Relaxed structures from a DFT study of a neutral Ge atom on In's site in H-covered InP(001)-2×2

They can include metastable forms and reference structures, such as a clean host or a free molecule. Learned potentials proposed many of the starting structures, and made any amorphous part.

A slab (GeH16In55P64, net moment 1 μB), relaxed in r2SCAN+rVV10 with the first 28 atoms held:
136
Lattice="11.7716 0 0 0 11.7716 0 0 0 35" pbc="T T F"
H 0.703 0.703 6
H 6.588 0.703 6
H 2.24 2.24 6
H 8.126 2.24 6
H 5.183 5.183 6
H 11.069 5.183 6
H 0.703 6.588 6
H 6.588 6.588 6
H 2.24 8.126 6
H 8.126 8.126 6
H 5.183 11.069 6
H 11.069 11.069 6
P 1.472 1.472 6.929
P 7.357 1.472 6.929
P 4.414 4.414 6.929
P 10.3 4.414 6.929
P 1.472 7.357 6.929
P 7.357 7.357 6.929
P 4.414 10.3 6.929
P 10.3 10.3 6.929
In 2.943 0 8.4
In 8.829 0 8.4
In 0 2.943 8.4
In 5.886 2.943 8.4
In 2.943 5.886 8.4
In 8.829 5.886 8.4
In 0 8.829 8.4
In 5.886 8.829 8.4
P 4.408 1.508 9.87
P 10.279 1.517 9.874
P 1.518 4.405 9.881
P 7.395 4.403 9.869
P 4.406 7.388 9.88
P 10.294 7.391 9.871
P 1.511 10.289 9.87
P 7.386 10.303 9.873
In 0.026 0.034 11.293
In 5.915 0.044 11.325
In 0.035 5.918 11.316
In 5.92 5.903 11.315
In 3.027 3.007 11.387
In 8.882 3.013 11.394
In 3.008 8.893 11.385
In 8.893 8.9 11.362
P 1.499 1.515 12.772
P 7.341 1.562 12.843
P 10.354 4.481 12.845
P 1.514 7.387 12.804
P 7.385 7.403 12.771
P 4.469 10.369 12.845
P 10.35 10.372 12.816
P 4.535 4.419 12.888
In 2.977 0.09 14.274
In 8.859 0.063 14.273
In 0.055 2.975 14.277
Ge 5.928 2.989 14.273
In 2.999 5.921 14.286
In 8.83 5.943 14.271
In 0.039 8.877 14.274
In 5.942 8.864 14.278
P 10.349 1.511 15.744
P 4.478 1.619 15.687
P 1.525 4.447 15.744
P 7.303 4.433 15.678
P 4.465 7.4 15.747
P 10.301 7.426 15.739
P 7.414 10.338 15.741
P 1.497 10.383 15.736
In 5.922 0.076 17.138
In 8.837 2.997 17.144
In 0.026 5.94 17.159
In 5.91 5.925 17.247
In 2.975 8.895 17.168
In 0.035 0.051 17.258
In 2.989 3.009 17.258
In 8.864 8.887 17.265
P 7.384 1.53 18.614
P 10.312 4.47 18.598
P 1.5 7.415 18.608
P 4.45 10.378 18.6
P 1.509 1.53 18.737
P 7.385 7.404 18.734
P 4.448 4.472 18.757
P 10.334 10.358 18.75
In 3.024 0.022 20.15
In 11.744 3.038 20.136
In 8.907 5.905 20.149
In 5.866 8.929 20.136
In 8.82 0.109 20.152
In 5.957 2.949 20.16
In 2.93 5.999 20.154
In 0.072 8.834 20.153
P 4.518 1.454 21.637
P 10.253 1.609 21.631
P 7.465 4.398 21.611
P 1.415 4.549 21.6
P 10.404 7.338 21.632
P 4.368 7.5 21.627
P 1.58 10.283 21.606
P 7.307 10.435 21.604
In 0.038 0.05 22.885
In 2.957 3.014 22.884
In 5.922 5.939 22.885
In 8.847 8.897 22.885
In 5.929 0.044 23.28
In 8.845 3.014 23.282
In 0.042 5.93 23.279
In 2.959 8.901 23.28
P 1.499 1.531 24.282
P 4.439 4.476 24.28
P 7.385 7.417 24.282
P 10.328 10.36 24.281
P 7.385 1.531 24.839
P 10.329 4.474 24.839
P 1.499 7.417 24.837
P 4.443 10.359 24.839
In 2.9 0.319 26.016
In 0.098 2.743 26.017
In 5.653 3.074 26.013
In 3.229 5.875 26.016
In 8.786 6.204 26.016
In 5.984 8.629 26.017
In 11.541 8.959 26.015
In 9.116 11.76 26.016
P 2.251 3.722 27.181
P 6.632 5.226 27.179
P 8.138 9.607 27.182
P 0.747 11.112 27.18
P 10.959 0.9 27.548
P 3.812 2.163 27.546
P 5.072 6.786 27.547
P 9.698 8.047 27.547
H 1.918 4.055 28.516
H 6.964 4.89 28.514
H 7.806 9.941 28.517
H 1.08 10.778 28.515
